Relaxed structures from a DFT study of a stack of Al2O3 on In-terminated InAs(001)

They can include metastable forms and reference structures, such as a clean host or a free molecule. Learned potentials proposed many of the starting structures, and made any amorphous part.

A periodic cell (Al62As40H2In48O104), relaxed in r2SCAN:
256
Lattice="12.2171 0 0 0 12.2171 0 -0.1269 -0.2775 28.9809" pbc="T T T"
In 3.287 5.439 0.017
O 10.136 10.027 -0.001
In 2.691 0.17 0.326
In 8.947 6.125 0.54
In 6.307 8.737 0.498
In 11.939 9.028 0.475
In 6.163 2.973 0.597
In 9.217 11.842 0.626
As 1.386 4.18 1.436
As 4.443 7.311 1.636
As 1.456 10.565 1.771
As 10.736 1.325 1.902
As 4.408 1.478 1.86
As 7.404 10.591 1.987
As 7.554 4.561 2.106
As 10.639 7.4 2.055
In 0.077 5.789 3.229
In 3 8.953 3.198
In 2.859 3.001 3.325
In 9.162 2.92 3.364
In 9.057 9.025 3.389
In 0.023 12.044 3.442
In 5.898 12.141 3.436
In 5.909 6.027 3.472
As 1.502 7.426 4.789
As 1.485 1.41 4.933
As 7.563 1.401 4.865
As 4.409 4.439 4.93
As 10.713 4.411 4.879
As 7.519 7.53 4.927
As 4.443 10.478 4.861
As 10.623 10.535 4.902
In 9.103 5.951 6.339
In 12.157 8.937 6.347
In 6.02 2.916 6.394
In 6.024 9.052 6.446
In 2.985 12.046 6.41
In 9.071 12.068 6.406
In 12.142 2.882 6.459
In 2.956 5.996 6.471
As 4.522 1.357 7.931
As 7.566 4.449 7.897
As 10.61 7.448 7.914
As 1.433 10.513 7.89
As 10.58 1.377 7.952
As 1.433 4.429 7.974
As 4.538 7.495 7.971
As 7.549 10.572 7.975
In 2.981 2.883 9.45
In 9.081 8.986 9.441
In 3.021 9.074 9.431
In 12.12 12.035 9.42
In 9.056 2.927 9.459
In 6.058 5.937 9.488
In 12.076 5.903 9.493
In 6.042 12.106 9.525
As 1.496 7.466 10.841
As 1.413 1.363 10.963
As 7.556 1.45 11.044
As 4.532 4.359 10.988
As 7.583 7.465 11.015
As 10.611 10.526 10.952
As 4.484 10.6 11.033
As 10.562 4.376 11.078
In 2.961 5.938 12.391
In 0.028 8.996 12.351
In 6.02 9.004 12.501
In 9.107 12.085 12.474
In 2.96 -0.046 12.557
In 12.1 2.799 12.57
In 9.102 5.98 12.618
In 6.013 2.905 12.653
As 4.383 7.494 13.912
As 10.833 7.498 13.901
As 7.491 10.653 13.939
As 1.441 4.422 13.968
As 1.41 10.564 13.97
As 10.652 1.216 14.189
As 4.454 1.384 14.221
As 7.463 4.529 14.202
In 9.21 9.149 15.161
In 8.777 2.589 15.376
In 3.185 3.288 15.531
In 0.008 5.941 15.525
In 2.931 9.132 15.522
In 5.73 6.002 15.643
H 8.239 7.706 15.648
In 12.009 11.665 15.724
In 5.886 11.877 15.72
O 7.199 1.328 16.008
O 4.733 10.086 16.121
O 10.999 9.897 16.264
O 4.007 5.011 16.516
O 10.888 5.114 16.75
O 6.383 7.546 16.93
O 1.386 6.711 16.989
O 3.772 7.703 17.141
O 1.178 0.071 17.225
Al 5.162 8.765 17.22
O 2.383 2.612 17.343
O 8.302 9.806 17.267
O 8.926 2.668 17.425
O 1.741 9.628 17.479
Al 3.03 6.102 17.588
O 9.744 7.724 17.599
Al 7.953 8.064 17.586
Al 9.795 5.947 17.741
Al 7.255 1.36 17.777
O 11.454 1.786 17.795
O 8.145 5.338 17.808
O 6.005 0.079 17.943
Al 0.923 1.681 17.931
Al 10.735 9.194 17.855
Al 1.327 8.073 18.13
O 8.655 0.462 18.449
Al 1.849 11.144 18.388
Al 8.664 10.954 18.53
Al 8.205 3.785 18.572
O 5.702 9.63 18.611
Al 9.977 1.756 18.713
O 6.714 2.793 18.737
O 10.427 10.667 18.802
O 11.996 8.46 18.916
O 3.418 11.481 18.924
Al 2.932 3.136 18.964
O 2.606 4.875 18.956
Al 5.095 11.242 19
O 2.422 7.357 19.311
O 7.564 7.71 19.318
O 5.512 5.133 19.436
O 10.013 5.885 19.485
O 1.589 2.127 19.596
O 9.197 3.048 19.863
Al 6.373 6.513 19.903
O 0.777 11.532 19.88
O 8.034 10.227 19.959
O 4.224 2.645 20.091
Al 5.79 3.546 20.055
Al 6.566 9.167 20.2
Al 11.185 11.518 20.155
O 10.607 0.944 20.31
O 0.228 6.187 20.34
Al 1.94 5.703 20.425
O 5.265 7.831 20.355
O 11.543 3.399 20.481
Al 11.128 5.046 20.537
Al 3.555 7.921 20.545
Al 11.638 7.831 20.57
Al 9.064 6.622 20.84
O 5.542 10.794 20.771
Al 0.831 2.803 21.038
O 9.894 8.168 20.959
O 2.975 9.43 21.235
O 7.461 6.083 21.251
Al 1.533 -0.051 21.413
Al 10.089 2.405 21.366
Al 8.926 9.743 21.435
O 3.093 6.518 21.503
O 10.606 10.543 21.528
O 3.29 0.094 21.623
Al 4.221 1.653 21.647
O 6.691 3.593 21.581
O 1.717 4.234 21.572
O 5.92 1.096 21.663
O 10.114 5.533 21.877
O 7.353 8.817 21.938
Al 4.084 10.661 21.932
O 0.304 8.289 21.965
O 0.828 1.409 22.106
Al 6.596 11.748 22.246
O 8.766 1.687 22.349
O 8.275 11.178 22.349
Al 1.662 9.346 22.513
O 0.846 10.944 22.467
Al 7.071 2.186 22.61
Al 7.085 5.157 22.722
O 3.823 2.714 22.938
O 10.983 2.987 22.931
O 5.279 5.179 22.999
Al 4.034 6.422 22.966
Al 11.422 10.776 23.101
O 4.826 7.934 23.162
O 5.362 10.945 23.179
Al 8.98 0.213 23.449
Al 1.507 4.587 23.354
O 0.136 5.624 23.408
Al 6.539 8.168 23.389
O 10.854 0.229 23.506
O 8.463 4.347 23.52
Al 10.447 4.969 23.588
O 3.017 10.406 23.6
Al 12.072 1.71 23.651
O 7.157 0.591 23.792
Al 0.023 7.439 23.796
O 1.798 8.234 23.841
Al 4.788 3.744 23.919
O 2.847 5.58 24.042
O 7.233 6.631 23.974
O 6.339 2.861 24.186
O 11.499 9.38 24.176
O 1.076 3.149 24.274
O 10.476 6.741 24.294
Al 4.264 11.326 24.453
O 8.943 11.352 24.95
O 6.581 9.092 24.97
O 4.489 0.703 25.061
Al 8.347 3.637 25.125
Al 2.683 9.181 25.067
O 0.643 0.906 25.234
Al 6.492 1.294 25.336
O 10.08 4.151 25.337
Al 7.498 10.481 25.535
O 4.508 4.526 25.553
Al 3.414 5.956 25.725
O 0.378 7.527 25.686
Al 7.331 6.412 25.766
O 3.578 7.757 25.778
O 4.222 10.164 25.785
O 8.182 2.018 25.9
Al 1.319 2.469 25.878
Al 11.999 9.278 25.899
Al 10.463 6.91 26.025
O 1.45 10.153 26.006
O 7.266 4.634 26.16
Al 5.214 8.444 26.175
O 6.457 11.747 26.224
O 11.401 10.926 26.414
Al 0.697 11.785 26.41
O 5.851 6.872 26.546
O 8.759 7.121 26.488
Al 9.72 11.185 26.547
Al 4.106 1.403 26.639
O 5.653 2.253 26.721
O 2.771 2.398 26.747
Al 5.676 4.053 26.775
Al 10.906 4.041 26.871
O 10.747 8.446 26.945
O 8.441 9.976 26.929
O 0.181 3.128 27.02
O 2.299 5.647 27.058
O 11.41 5.722 27.067
Al 5.123 10.987 27.12
Al 0.769 6.603 27.165
Al 8.734 1.793 27.606
O 4.053 -0.021 27.748
O 9.534 0.228 27.702
O 5.521 9.404 27.724
Al 9.108 8.578 27.762
O 10.06 2.911 27.944
O 0.97 0.358 27.993
H 9.108 5.047 28.047
O 5.03 4.265 28.405
O 0.978 7.586 28.541
O 7.557 1.568 28.846
In 11.943 2.039 28.809
O 8.024 7.736 28.931

A periodic cell (Al62As40H2In48O104), relaxed in HSE06:
256
Lattice="12.2171 0 0 0 12.2171 0 -0.1269 -0.2775 28.9809" pbc="T T T"
In 3.297 5.471 0.025
In 2.69 0.171 0.317
In 6.323 8.765 0.493
In 11.948 9.013 0.527
In 6.152 3.025 0.629
In 8.949 6.144 0.57
In 9.283 11.796 0.645
As 1.405 4.2 1.456
As 4.466 7.334 1.65
As 1.464 10.577 1.789
As 10.749 1.336 1.898
As 4.408 1.484 1.858
As 7.431 10.596 1.998
As 7.556 4.588 2.141
As 10.63 7.411 2.102
In 0.081 5.796 3.25
In 3.012 8.965 3.213
In 2.871 3.002 3.334
In 9.161 2.921 3.368
In 9.056 9.036 3.436
In 5.908 12.151 3.428
In 5.911 6.05 3.498
In 0.03 12.061 3.45
As 1.508 7.438 4.799
As 1.491 1.42 4.943
As 7.564 1.406 4.872
As 4.413 4.447 4.939
As 10.714 4.409 4.886
As 4.458 10.493 4.866
As 10.633 10.554 4.918
As 7.519 7.539 4.961
In 6.024 2.924 6.4
In 9.11 5.951 6.353
In 12.164 8.949 6.356
In 2.993 12.055 6.414
In 9.075 12.08 6.418
In 12.145 2.888 6.467
In 2.958 6.001 6.477
In 6.023 9.067 6.464
As 4.525 1.367 7.936
As 7.57 4.451 7.907
As 10.617 7.456 7.917
As 1.441 10.523 7.896
As 10.585 1.385 7.962
As 1.436 4.435 7.979
As 4.536 7.503 7.977
As 7.554 10.582 7.985
In 9.087 8.991 9.444
In 3.022 9.079 9.438
In 12.126 12.042 9.425
In 2.981 2.89 9.454
In 9.059 2.932 9.468
In 6.059 5.944 9.489
In 12.08 5.91 9.494
In 6.042 12.115 9.528
As 1.497 7.47 10.844
As 1.415 1.371 10.969
As 7.557 1.454 11.048
As 4.531 4.369 10.988
As 7.587 7.468 11.013
As 10.616 10.531 10.953
As 4.485 10.607 11.034
As 10.567 4.383 11.079
In 2.958 5.942 12.392
In 0.027 8.994 12.351
In 6.027 9.012 12.493
In 9.108 12.086 12.473
In 2.962 -0.04 12.558
In 12.099 2.805 12.575
In 6.012 2.913 12.647
In 9.101 5.981 12.617
As 4.381 7.508 13.899
As 10.832 7.5 13.898
As 7.495 10.653 13.937
As 1.44 4.427 13.97
As 1.417 10.558 13.965
As 10.65 1.216 14.186
As 4.454 1.396 14.217
As 7.462 4.528 14.198
In 9.212 9.148 15.159
In 8.764 2.577 15.377
In 3.173 3.289 15.539
In 0.007 5.946 15.529
In 2.945 9.141 15.52
In 5.716 6.012 15.619
H 8.249 7.706 15.64
In 12.015 11.655 15.71
In 5.885 11.882 15.711
O 7.196 1.323 16.009
O 4.744 10.084 16.114
O 10.989 9.906 16.264
O 4.003 5.019 16.499
O 10.9 5.135 16.76
O 6.391 7.543 16.905
O 1.389 6.715 16.984
O 3.774 7.705 17.128
O 1.163 0.069 17.221
Al 5.17 8.758 17.208
O 2.382 2.608 17.348
O 8.315 9.798 17.272
O 8.923 2.653 17.421
O 1.74 9.626 17.475
Al 3.029 6.106 17.578
O 9.739 7.718 17.602
Al 7.952 8.062 17.587
Al 7.258 1.348 17.776
O 11.456 1.794 17.8
O 8.163 5.323 17.827
Al 9.801 5.945 17.758
O 6.007 0.065 17.929
Al 0.919 1.679 17.937
Al 10.724 9.191 17.85
Al 1.329 8.073 18.129
O 8.657 0.452 18.445
Al 1.847 11.143 18.379
Al 8.666 10.947 18.534
Al 8.209 3.767 18.572
O 5.7 9.619 18.603
Al 9.979 1.748 18.713
O 6.72 2.778 18.74
O 10.425 10.658 18.806
O 11.993 8.454 18.908
O 3.418 11.474 18.905
Al 2.928 3.137 18.969
O 2.612 4.876 18.95
Al 5.092 11.23 18.985
O 2.428 7.355 19.306
O 7.553 7.707 19.31
O 5.534 5.122 19.438
O 10.027 5.891 19.501
O 1.587 2.132 19.6
O 9.203 3.034 19.859
Al 6.38 6.505 19.907
O 0.776 11.535 19.871
O 8.026 10.222 19.958
O 4.225 2.644 20.088
Al 5.796 3.537 20.055
Al 6.562 9.159 20.193
Al 11.184 11.513 20.154
O 10.609 0.937 20.306
O 0.233 6.185 20.341
Al 1.943 5.701 20.419
O 5.265 7.821 20.35
O 11.539 3.397 20.484
Al 3.559 7.913 20.547
Al 11.137 5.044 20.551
Al 11.633 7.824 20.562
O 5.534 10.791 20.756
Al 9.074 6.615 20.855
Al 0.824 2.801 21.043
O 9.89 8.164 20.962
O 2.974 9.423 21.231
O 7.469 6.079 21.254
Al 1.531 -0.052 21.404
Al 10.09 2.393 21.365
Al 8.918 9.738 21.43
O 3.097 6.509 21.498
O 10.596 10.541 21.523
O 3.286 0.096 21.611
Al 4.224 1.651 21.643
O 6.693 3.585 21.582
O 1.708 4.234 21.571
O 5.921 1.091 21.659
O 10.121 5.529 21.887
O 7.349 8.811 21.932
Al 4.077 10.663 21.917
O 0.295 8.287 21.958
O 0.825 1.402 22.102
Al 6.592 11.744 22.24
O 8.764 1.676 22.347
O 8.266 11.169 22.349
O 0.84 10.94 22.448
Al 1.655 9.343 22.501
Al 7.072 2.178 22.61
Al 7.085 5.148 22.722
O 3.832 2.709 22.933
O 10.981 2.973 22.926
O 5.281 5.17 22.999
Al 4.034 6.409 22.963
Al 11.419 10.771 23.089
O 4.827 7.917 23.155
O 5.353 10.938 23.16
Al 8.975 0.201 23.445
Al 1.504 4.585 23.355
O 0.135 5.62 23.419
Al 6.535 8.158 23.381
O 10.847 0.217 23.5
O 8.461 4.345 23.524
Al 12.065 1.7 23.645
Al 10.448 4.973 23.596
O 3.01 10.405 23.592
O 7.153 0.585 23.788
Al 0.023 7.442 23.799
O 1.788 8.238 23.829
Al 4.792 3.736 23.917
O 2.848 5.576 24.043
O 7.232 6.626 23.969
O 6.343 2.856 24.183
O 11.499 9.385 24.168
O 1.074 3.141 24.266
O 10.481 6.743 24.291
Al 4.264 11.31 24.441
O 6.573 9.089 24.96
O 8.932 11.347 24.953
O 4.488 0.681 25.052
Al 8.338 3.635 25.127
Al 2.66 9.183 25.06
O 0.613 0.91 25.238
Al 6.492 1.289 25.331
O 10.074 4.155 25.336
O 4.5 4.516 25.549
Al 7.492 10.471 25.534
Al 3.426 5.963 25.726
O 0.393 7.543 25.685
Al 7.314 6.403 25.759
O 3.564 7.765 25.764
O 4.212 10.157 25.776
O 8.178 2.017 25.899
Al 1.312 2.463 25.869
Al 11.985 9.282 25.891
Al 10.447 6.898 26.018
O 1.433 10.166 25.998
O 7.254 4.628 26.162
Al 5.201 8.445 26.156
O 6.451 11.736 26.219
O 11.383 10.929 26.425
Al 0.676 11.79 26.414
O 5.822 6.864 26.511
O 8.745 7.096 26.489
Al 4.103 1.381 26.624
Al 9.7 11.181 26.552
O 5.638 2.242 26.699
O 2.762 2.361 26.727
Al 5.665 4.034 26.768
Al 10.915 4.04 26.86
O 10.727 8.438 26.908
O 8.434 9.96 26.924
O 0.2 3.146 27.022
O 11.417 5.723 27.046
O 2.316 5.678 27.073
Al 5.114 10.978 27.105
Al 0.767 6.617 27.16
Al 8.724 1.8 27.611
O 4.049 -0.035 27.746
O 9.468 0.205 27.722
Al 9.11 8.563 27.748
O 5.513 9.397 27.714
O 10.086 2.885 27.918
O 0.961 0.361 27.999
H 9.168 5.04 28.106
O 5.017 4.262 28.397
O 0.948 7.588 28.545
O 7.54 1.68 28.841
In 11.963 2.066 28.809
O 8.024 7.735 28.926
O 10.036 9.72 28.967
